Relaxed structures from a DFT study of an O vacancy near the interface of amorphous HfO2 on amorphous SiO2

They can include metastable forms and reference structures, such as a clean host or a free molecule. Learned potentials proposed many of the starting structures, and made any amorphous part.

A periodic cell (Hf40O150Si35), relaxed in r2SCAN:
225
Lattice="11 0 0 0 11 0 0 0 24.3671" pbc="T T T"
O 7.019 3.693 0.08
Si 7.97 2.373 0.206
Hf 8.038 7.363 0.187
Hf 3.338 10.795 0.207
O 1.224 3.265 0.57
O 0.873 8.726 0.71
O 6.989 1.272 0.949
Hf 4.341 7.619 0.881
O 9.292 2.784 1.096
Hf 10.568 4.593 1.149
O 1.657 0.306 1.267
O 6.252 8.036 1.252
O 8.705 5.8 1.476
O 9.003 8.707 1.47
Hf 7.225 10.093 1.513
Hf 10.825 10.478 1.472
O 3.504 9.324 1.827
O 3.978 0.937 1.87
O 8.96 0.144 2.021
Hf 2.228 2.123 2.093
O 0.647 5.836 2.263
O 3.408 6.725 2.421
O 4.123 3.404 2.545
Hf 5.634 1.985 2.713
O 0.095 1.287 2.921
O 5.803 10.837 2.947
O 7.346 3.053 2.981
Hf 9.203 1.892 3.147
Hf 1.56 7.635 3.138
O 0.175 9.199 3.07
O 9.78 4.122 3.235
Hf 7.887 5.012 3.229
O 1.424 3.401 3.418
O 7.494 9.198 3.384
Hf 9.299 8.384 3.482
Hf 3.689 10.465 3.478
O 5.963 5.569 3.616
Hf 4 5.154 3.652
O 2.494 1.001 3.923
Hf 0.377 4.946 4.318
O 8.328 6.729 4.326
O 10.881 7.094 4.349
O 8.171 0.619 4.421
O 2.767 8.734 4.359
O 2.154 5.975 4.546
O 5.397 1.719 4.664
Hf 6.599 10.185 4.906
Hf 1.097 1.913 5.077
O 9.981 2.333 5.186
O 4.599 10.255 5.238
O 3.919 3.939 5.317
O 7.601 4.486 5.442
O 9.326 9.152 5.431
O 4.408 6.372 5.495
O 6.088 8.251 5.516
Hf 6.473 6.293 5.706
O 1.286 3.852 5.819
O 0.252 0.21 6.014
O 10.178 5.262 6.011
Hf 9.176 0.362 6.148
Hf 4.014 8.44 6.102
Hf 9.843 7.261 6.175
Hf 4.475 2.266 6.348
Hf 2.745 5.186 6.538
O 2.499 1.7 6.593
Hf 9.013 3.646 6.57
O 7.275 10.677 6.732
O 8.048 6.863 7.009
O 8.26 1.887 7.087
O 0.415 7.951 7.154
O 2.566 9.621 7.156
O 3.21 7.016 7.487
O 4.855 0.615 7.646
O 5.869 2.988 7.642
Hf 0.597 9.979 7.606
O 3.386 3.767 7.917
O 5.798 5.893 7.929
O 4.918 8.989 7.931
O 10.974 2.974 8.046
O 1.23 5.463 7.986
O 9.715 10.652 8.146
Hf 6.754 1.056 8.257
Hf 1.863 2.304 8.48
O 8.741 4.311 8.477
O 1.56 0.295 8.765
Hf 1.67 7.317 8.813
Hf 3.541 10.487 8.778
Hf 7.752 6.148 8.868
Hf 10.79 4.624 9.215
Hf 4.818 7.461 9.199
Hf 5.012 4.061 9.262
O 9.741 6.49 9.283
O 3.467 1.589 9.529
O 0.416 8.808 9.514
O 8.351 1.688 9.594
O 3.08 8.556 9.648
O 6.955 10.51 9.585
O 6.885 7.699 9.716
O 3.711 5.848 9.89
O 5.939 2.357 10.139
Hf 9.266 10.993 10.09
O 6.726 4.863 10.163
O 1.403 3.538 10.252
O 1.024 6.202 10.482
Hf 7.891 3.264 10.658
O 8.996 9.078 10.815
O 10.726 0.904 10.948
O 9.867 3.785 10.914
Hf 10.433 7.646 10.911
O 4.068 10.619 11.033
Hf 6.992 9.247 11.093
O 4.001 3.744 11.156
O 5.062 8.239 11.181
Hf 4.25 1.744 11.394
Hf 2.558 5.106 11.477
Hf 0.275 2.58 11.785
O 7.8 0.005 11.986
O 9.091 6.512 12.002
Si 4.214 9.339 12.021
O 2.356 1.757 12.299
O 7.866 2.583 12.48
O 0.469 7.872 12.569
O 5.585 1.383 12.802
Si 7.185 1.184 12.943
O 1.035 4.293 12.931
O 2.996 8.891 12.946
O 3.395 6.003 13.036
O 7.362 8.138 13.008
O 5.466 9.718 13.076
Si 8.51 7.013 13.393
O 0.266 1.916 13.683
Si 1.783 1.405 13.806
Si 0.171 7.562 14.113
Si 6.213 8.659 14.081
O 1.787 10.847 14.102
O 9.629 4.146 14.253
O 7.743 5.905 14.28
O 5.306 7.38 14.35
O 9.572 7.807 14.334
Si 0.236 4.505 14.38
Si 4.285 6.096 14.366
Si 2.356 9.389 14.361
O 7.577 0.858 14.484
O 5.059 4.675 14.572
O 0.465 6.076 14.625
O 2.757 2.146 14.847
O 1.149 8.52 14.959
Si 8.421 4.733 15.18
O 7.021 9.396 15.263
O 3.521 9.414 15.486
O 7.205 3.793 15.731
Si 7.688 10.849 15.713
O 0.683 3.824 15.774
O 3.478 6.344 15.764
Si 5.589 3.936 15.928
O 4.913 2.484 16.198
Si 3.37 2.018 16.339
O 9.206 10.859 16.305
O 9.176 5.359 16.462
O 3.109 0.538 16.905
O 0.295 1.419 16.861
O 6.802 0.318 16.976
Si 3.407 9.969 17.01
Si 0.874 2.94 17.104
O 5.075 4.836 17.195
Si 4.226 6.229 17.205
O 2.481 2.94 17.335
O 5.351 7.372 17.425
Si 10.008 0.642 17.489
O 4.787 9.857 17.76
O 2.401 9.066 17.895
Si 8.956 5.705 18.015
O 7.655 6.583 18.198
Si 6.203 10.419 18.162
O 9.14 1.802 18.26
O 3.132 6.5 18.367
O 0.142 3.474 18.456
O 10.226 6.535 18.547
O 7.068 9.085 18.492
Si 6.482 7.571 18.569
O 10.411 10.591 18.657
O 8.704 4.344 18.841
Si 2.62 7.911 19.028
Si 9.684 3.097 19.09
O 6.028 0.323 19.465
O 1.231 7.658 19.749
Si 10.7 7.241 19.913
O 5.932 7.19 20.048
O 3.662 8.42 20.178
Si 9.903 10.201 20.153
O 9.867 8.591 20.257
O 8.429 10.777 20.45
Si 7.033 0.538 20.691
O 9.693 2.854 20.706
O 7.216 2.124 20.826
O 10.524 6.179 21.129
Si 4.736 7.586 21.072
O 10.896 10.874 21.243
Si 8.375 2.869 21.664
O 3.952 6.294 21.657
O 7.841 4.346 22.038
O 6.327 10.97 22.016
O 5.415 8.502 22.249
O 0.965 1.871 22.631
O 5.214 4.247 22.64
Si 0.403 0.333 22.701
Si 10.659 6.579 22.696
O 1.01 7.529 22.713
O 2.595 4.125 22.758
Si 3.881 5.16 22.838
Si 6.155 9.735 23.011
O 1.702 10.287 23.028
O 8.538 2.047 23.07
Si 6.692 4.647 23.159
O 9.41 7.443 23.176
Si 1.983 2.811 23.504
O 6.764 6.177 23.59
Si 1.588 8.688 23.642
O 10.761 5.309 23.703
O 3.2 8.63 23.837
O 7.516 9.348 23.799
O 10.427 0.027 23.923
O 3.136 1.802 24.037
O 3.931 5.942 24.242
O 5.287 10.278 24.288

A periodic cell (Hf80O299Si70, charge +2), relaxed in HSE06:
449
Lattice="11 11 0 -11 11 0 0 0 24.3671" pbc="T T T"
Hf -2.971 7.349 0.125
O -4 14.647 0.074
O 7.067 14.673 0.115
Hf -7.647 10.798 0.23
Hf 3.26 10.762 0.228
Si 8.012 13.346 0.216
Si -2.999 13.372 0.179
Hf -3.008 18.361 0.18
O 0.757 8.667 0.466
O 1.234 3.309 0.583
O 1.164 14.297 0.559
O 0.919 19.806 0.758
Hf -6.663 7.61 0.888
Hf 4.299 7.611 0.868
O 7.017 12.243 0.944
O -3.93 12.252 0.968
O -1.676 2.76 1.125
O -1.691 13.811 1.073
Hf -0.427 15.651 1.141
Hf -0.413 4.601 1.157
O -4.748 8.047 1.204
O 6.193 8.042 1.252
Hf -0.212 10.28 1.26
O 1.557 11.251 1.301
O -9.301 11.406 1.331
O -1.971 8.711 1.385
O -2.278 5.83 1.488
Hf -3.718 10.082 1.473
Hf 7.239 10.076 1.536
O -2.306 16.779 1.466
O -2.072 19.644 1.519
Hf -0.11 21.542 1.54
O -7.446 9.366 1.831
O -6.915 11.95 1.847
O 3.404 9.279 1.853
O 3.935 11.885 1.871
O -1.921 11.128 1.988
Hf -8.588 13.228 2.035
O 8.974 11.119 2.056
Hf 2.197 13.125 2.062
O 0.651 5.818 2.325
O 0.608 16.933 2.293
O 3.401 17.737 2.443
O 3.427 6.704 2.462
O -6.808 14.427 2.547
O 4.167 14.374 2.49
Hf 5.624 12.95 2.68
Hf -5.282 12.966 2.692
O 0.199 9.059 2.946
O -5.132 10.816 2.948
O 5.79 10.814 2.942
O 0.208 12.582 2.995
O -3.591 14.05 2.987
O 7.34 13.995 2.986
O 0.036 1.135 3.133
Hf -1.742 12.892 3.085
O 0.158 20.192 3.087
Hf -1.814 1.853 3.202
Hf -3.136 4.955 3.174
Hf 1.608 7.586 3.23
O -1.167 15.15 3.231
Hf -3.066 15.999 3.214
Hf 1.57 18.666 3.174
O -1.228 4.107 3.254
O -3.455 9.141 3.293
O 1.402 3.364 3.389
Hf -1.679 8.264 3.403
O 7.505 9.237 3.437
O 1.629 14.585 3.388
Hf -7.244 10.495 3.485
Hf 3.677 10.462 3.48
Hf -1.704 19.397 3.527
O -5.065 5.496 3.59
Hf 3.935 16.082 3.621
O -4.983 16.578 3.615
Hf 4.075 5.168 3.678
O -8.434 12.048 3.852
O 2.544 12.042 3.931
Hf 0.37 4.912 4.35
O -2.689 6.654 4.296
Hf 0.382 16.034 4.32
O -2.674 17.73 4.334
O -0.101 7.053 4.409
O -8.201 8.787 4.363
O -2.818 11.596 4.35
O -0.099 18.152 4.449
O 2.731 8.74 4.458
O 8.194 11.613 4.521
O 2.189 5.933 4.604
O -5.601 12.721 4.623
O 5.388 12.675 4.646
O 2.168 17.037 4.588
Hf -4.333 10.104 4.841
Hf 6.619 10.228 4.942
Hf 1.095 1.862 4.976
Hf 1.095 13.016 4.969
O -1.01 2.342 5.228
O -6.325 10.228 5.244
O 4.609 10.221 5.226
O -1.047 13.349 5.192
O -1.729 9.065 5.303
O 3.871 14.898 5.3
O -7.027 14.964 5.348
O -3.404 4.434 5.416
O -4.897 8.194 5.426
O -3.372 15.476 5.449
O 4.493 6.368 5.533
O 6.135 8.27 5.513
O 4.443 17.304 5.511
O -1.69 20.147 5.498
Hf -4.501 6.241 5.619
O 0.252 11.203 5.674
Hf -4.413 17.321 5.662
O 1.323 3.812 5.844
O 1.254 14.898 5.796
O -0.829 16.31 6.032
O -0.824 5.257 6.056
Hf -6.951 8.376 6.059
Hf 4.103 8.42 6.123
Hf -1.826 11.404 6.079
Hf -1.176 7.28 6.191
O -10.683 11.243 6.157
Hf 9.219 11.321 6.255
Hf 4.417 13.21 6.304
Hf -6.487 13.266 6.303
Hf -1.103 18.32 6.294
Hf 2.781 5.189 6.536
O -8.463 12.703 6.478
Hf 2.753 16.162 6.543
Hf -2.001 3.625 6.556
O 2.408 12.661 6.608
Hf -1.945 14.651 6.572
O -3.775 10.728 6.69
O 7.312 10.65 6.833
O -2.976 6.8 7
O 0.453 8.037 7.099
O -2.939 17.812 7.077
Hf 0.789 10.092 7.197
O -2.63 12.864 7.181
O 8.292 12.869 7.165
O 0.454 19.136 7.225
O -8.301 9.6 7.269
O 2.736 9.705 7.336
O 3.193 7.007 7.481
O 4.845 11.587 7.546
O 3.216 17.99 7.466
O -5.04 13.917 7.646
O 5.852 13.938 7.57
O -1.218 10.344 7.748
O -6.274 11.761 7.753
Hf 0.819 21.136 7.794
O -5.984 8.814 7.859
O 5.05 8.805 7.911
O 3.383 14.714 7.937
O -0.048 2.986 8.014
O 3.446 3.673 7.952
O 1.269 5.473 7.997
O -5.196 5.825 8.037
O 0.016 14.052 8.02
O 1.24 16.519 7.965
O -5.164 16.773 8.086
Hf 1.809 2.429 8.254
O 9.868 10.708 8.251
Hf -4.244 11.977 8.267
Hf 6.676 12.094 8.258
O -2.24 4.285 8.51
Hf 1.823 13.249 8.492
O -2.194 15.26 8.518
O 0.9 11.447 8.677
Hf 1.631 7.418 8.754
Hf -7.082 10.284 8.827
Hf 1.71 18.354 8.777
Hf -3.237 6.116 8.883
Hf 3.979 10.327 8.942
O -8.986 11.53 8.884
Hf -3.199 17.06 8.956
Hf -0.204 4.671 9.205
O -1.215 6.531 9.223
Hf 5.033 15.083 9.231
Hf -0.15 15.64 9.226
O -1.185 17.522 9.184
Hf 4.84 7.335 9.251
Hf -6.103 7.4 9.293
Hf -5.861 15.021 9.262
O -4.872 10.441 9.526
O 3.327 12.284 9.52
O 3.122 8.464 9.633
O 0.397 8.949 9.558
O -2.587 12.147 9.644
O 0.526 19.914 9.605
O -7.819 8.485 9.678
O 6.069 10.5 9.685
Hf -0.891 10.816 9.718
O 8.255 12.46 9.667
O 6.865 7.608 9.789
O -4.071 7.672 9.755
O 3.814 5.728 9.926
O 3.785 16.818 9.931
O 5.902 13.35 10.039
O -5.118 13.171 10.133
O 1.422 3.546 10.178
O -4.221 4.813 10.2
Hf 9.435 10.973 10.194
O -4.114 15.612 10.194
O 1.41 14.539 10.274
O 1.045 6.263 10.46
Hf -2.937 13.952 10.545
O 1.063 17.218 10.454
Hf -3.087 3.192 10.605
O 8.927 9.06 10.638
O -1.928 9.312 10.669
O -1.119 3.744 10.868
Hf -0.596 7.705 10.895
O -1.11 14.711 10.888
Hf -0.561 18.655 10.852
O -0.11 0.874 10.992
Hf -3.946 9.413 10.953
O -7.053 14.566 10.982
Hf 6.893 9.232 11.053
O -7.055 10.765 11.138
O -0.177 11.932 11.125
O 3.973 14.667 11.064
O 5.007 8.218 11.221
O -5.882 8.44 11.229
O 3.822 10.54 11.242
Hf 2.579 5.064 11.423
Hf 4.206 12.665 11.353
Hf 2.591 16.093 11.482
Hf -6.585 12.736 11.623
Hf 0.341 2.616 11.768
O -1.965 17.49 11.815
O -2.029 6.689 11.905
O 7.811 10.931 11.874
Hf 0.324 13.619 11.901
Si -6.836 9.43 12.101
O -3.751 10.984 12.129
Si 4.159 9.26 12.15
O -8.571 12.864 12.325
O 2.405 12.864 12.373
O -3.041 13.478 12.414
O 7.902 13.49 12.41
O 0.398 7.965 12.55
O 0.395 18.77 12.544
O 5.607 12.315 12.684
O 1.02 4.349 12.873
O 7.324 8.069 12.893
O -8.128 8.873 12.875
Si 7.194 12.107 12.867
O 3.464 5.856 13.003
O -3.747 8.277 12.953
O 1.031 15.349 13.004
O 3.465 17.002 13.002
O 3.034 8.692 13.129
O 5.468 9.67 13.115
Si -3.869 12.264 13.089
O -5.434 12.753 13.134
Si -2.549 17.901 13.235
Si -2.603 7.138 13.325
O -5.819 9.829 13.339
O 0.301 1.987 13.657
Si -9.194 12.451 13.806
O 0.35 12.937 13.79
Si 1.855 12.395 13.862
O 1.889 10.813 13.97
O -9.239 10.884 13.983
Si 0.085 7.638 14.092
Si 6.248 8.571 14.052
Si -4.856 8.769 14.1
O -3.3 16.757 14.079
Si 0.086 18.527 14.098
O -1.379 4.205 14.181
O -3.277 5.954 14.178
O -1.526 18.674 14.225
Si 0.219 4.564 14.333
O 5.349 7.292 14.309
O -1.513 7.88 14.272
Si -8.765 9.404 14.291
Si 4.314 6.019 14.363
O -5.666 7.419 14.393
Si 2.324 9.363 14.44
O 7.582 11.734 14.389
O -1.338 15.155 14.409
Si 4.319 17.133 14.361
O 0.42 6.144 14.545
Si 0.266 15.531 14.485
O -3.341 11.947 14.568
O -5.957 15.592 14.62
O 5.082 15.708 14.556
O 0.472 17.108 14.72
O 2.838 13.037 14.942
O -8.23 13.126 14.883
O 0.961 19.622 14.874
O 1.028 8.592 14.979
Si -2.58 4.812 15.104
O 7.106 9.282 15.202
O -3.936 9.467 15.234
Si -2.632 15.772 15.194
O -7.657 9.395 15.453
O 3.416 9.428 15.62
O -3.767 3.859 15.678
O 0.683 3.885 15.721
Si 7.665 10.771 15.665
Si -3.187 10.858 15.732
O 3.467 17.345 15.735
O 3.543 6.352 15.761
O -3.807 14.799 15.775
O 0.76 14.849 15.858
Si 5.626 14.986 15.91
Si -5.428 14.879 15.99
O -1.63 10.862 16.207
O 5.005 13.521 16.197
O 9.145 10.857 16.328
O -6.109 13.43 16.285
O -1.823 5.43 16.384
Si -7.668 12.996 16.396
Si 3.492 13.014 16.416
O -2.052 16.636 16.428
O 0.207 1.479 16.788
O 6.657 11.203 16.841
O -7.997 11.525 16.947
O 0.448 12.393 16.883
Si -7.606 9.97 16.961
Si 0.816 2.982 17.054
Si 3.406 9.975 17.143
O -3.945 11.296 17.075
O 3.33 11.567 17.082
Si 4.325 6.247 17.192
Si 0.989 13.923 17.158
O -5.969 15.781 17.236
O 5.087 15.876 17.168
Si 4.161 17.215 17.2
O 2.414 2.947 17.333
O 5.599 7.237 17.334
O -6.099 9.961 17.415
Si -0.871 11.613 17.442
O 2.594 13.957 17.374
O -5.805 7.411 17.534
Si 9.966 11.679 17.472
Si -2.127 5.725 17.936
O -8.487 9.054 17.945
O 4.784 9.651 17.862
O -3.471 6.551 18.026
O 2.329 9.177 18.038
Si -2.015 16.751 18.034
Si 6.193 10.344 18.118
Si -4.764 10.399 18.117
O -1.728 12.763 18.225
O 9.072 12.823 18.224
O 3.282 6.657 18.349
O 3.032 17.422 18.341
O 0.063 3.515 18.392
O 7.144 9.073 18.436
O -0.915 6.581 18.529
O -4.009 9.032 18.543
O 0.267 14.415 18.523
O -0.679 17.514 18.515
Si -4.583 7.522 18.583
Si 6.546 7.569 18.605
O -0.547 10.512 18.583
O -3.232 17.573 18.617
O 10.433 10.68 18.66
O -2.185 15.286 18.667
O -2.375 4.359 18.753
Si -1.388 3.128 19.035
Si 2.656 18.86 19.035
Si 2.596 7.946 19.076
Si -1.232 14.067 19.058
O -5.026 11.276 19.427
O 6.078 11.311 19.38
O 1.205 7.477 19.657
O 1.271 18.685 19.783
Si -0.342 7.202 19.889
Si -0.263 18.26 19.885
O 5.812 7.331 20.021
O -5.003 7.082 20.088
Si -1.078 10.193 20.081
Si 9.93 10.229 20.141
O -7.257 8.324 20.156
O -1.091 19.62 20.186
O 3.509 8.452 20.331
O -1.073 8.596 20.279
O -2.564 10.762 20.333
O 8.448 10.774 20.448
Si -3.97 11.496 20.614
O -1.372 2.881 20.651
Si 7.029 11.492 20.654
O -1.334 13.88 20.676
O -3.789 13.078 20.783
O 7.178 13.072 20.86
O -0.542 6.133 21.097
Si -6.211 7.506 21.086
Si 4.662 7.614 21.109
O -0.095 10.934 21.136
O -0.474 17.233 21.125
O -0.107 21.872 21.28
Si -2.656 13.854 21.621
Si -2.654 2.843 21.652
O 3.95 6.267 21.655
O 3.991 17.232 21.682
O -4.634 10.906 21.945
O 6.292 10.875 21.938
O -3.205 4.307 22.036
O -3.222 15.312 22.014
O -5.569 8.449 22.261
O 5.372 8.447 22.326
O 0.983 1.877 22.649
Si -0.342 6.559 22.648
O 1.022 7.498 22.55
Si 0.413 11.349 22.597
O 0.975 12.883 22.591
O 2.57 4.132 22.745
Si -10.589 11.344 22.727
O -5.825 15.218 22.673
O 5.197 15.178 22.729
Si -0.374 17.638 22.689
O 0.956 18.608 22.747
Si 3.86 5.153 22.838
O 2.591 15.113 22.781
O 1.706 10.292 22.927
Si 3.886 16.125 22.877
Si -4.846 9.717 22.974
Si 6.101 9.724 23.018
O -2.462 13.051 23.039
O -1.586 7.426 23.137
O -9.272 10.322 23.06
O 8.567 13.049 23.07
Si -4.315 4.595 23.187
Si -4.339 15.61 23.162
O -1.65 18.462 23.161
Si 1.973 2.836 23.515
Si 1.577 8.672 23.47
Si 1.938 13.822 23.514
O -4.241 6.127 23.601
O -4.258 17.126 23.626
O -0.218 5.34 23.718
O -0.243 16.382 23.71
Si 1.588 19.73 23.67
O 3.154 8.63 23.827
O -3.487 9.34 23.778
O 7.457 9.357 23.833
O -0.584 11.018 23.792
O -7.804 8.634 23.863
O 10.47 11.051 23.978
O -7.869 12.877 24.134
O 3.886 5.939 24.244
O -5.717 10.323 24.213
O 5.202 10.309 24.247
O 3.033 12.809 24.152
O 3.923 16.933 24.266
